Relaxed crystal structures

MnIr2 (Cmcm), relaxed in r2SCAN:
{"group": "Cmcm", "cell": {"a": 3.747, "b": 11.515, "c": 3.849}, "sites": [["Ir", "4c", 0, 0.0815, 0.25], ["Ir", "4c", 0, 0.7521, 0.25], ["Mn", "4c", 0, 0.4155, 0.25]]}
